Relaxed crystal structures

Li2CuAlP2 (I-42d), relaxed in r2SCAN:
{"group": "I-42d", "cell": {"a": 5.649, "c": 11.189}, "sites": [["Cu", "4a", 0, 0, 0], ["Al", "4b", 0, 0, 0.5], ["Li", "8c", 0, 0, 0.2409], ["P", "8d", 0.259, 0.25, 0.125]]}

CuBeAlTe3 (I-42d), relaxed in r2SCAN:
{"group": "I-42d", "cell": {"a": 5.903, "c": 35.533}, "sites": [["Be", "4a", 0, 0, 0], ["Be", "4b", 0, 0, 0.5], ["Cu", "8c", 0, 0, 0.169], ["Al", "8c", 0, 0, 0.3323], ["Te", "8d", 0.2368, 0.25, 0.125], ["Te", "16e", 0.754, 0.2525, 0.0382]]}

Cu2Al3TaS8 (R-3m), relaxed in r2SCAN:
{"group": "R-3m", "cell": {"a": 7.062, "c": 17.283}, "sites": [["Cu", "6c", 0, 0, 0.1306], ["Ta", "3b", 0, 0, 0.5], ["Al", "9e", 0.5, 0, 0], ["S", "6c", 0, 0, 0.2617], ["S", "18h", 0.1732, 0.8268, 0.0813]]}
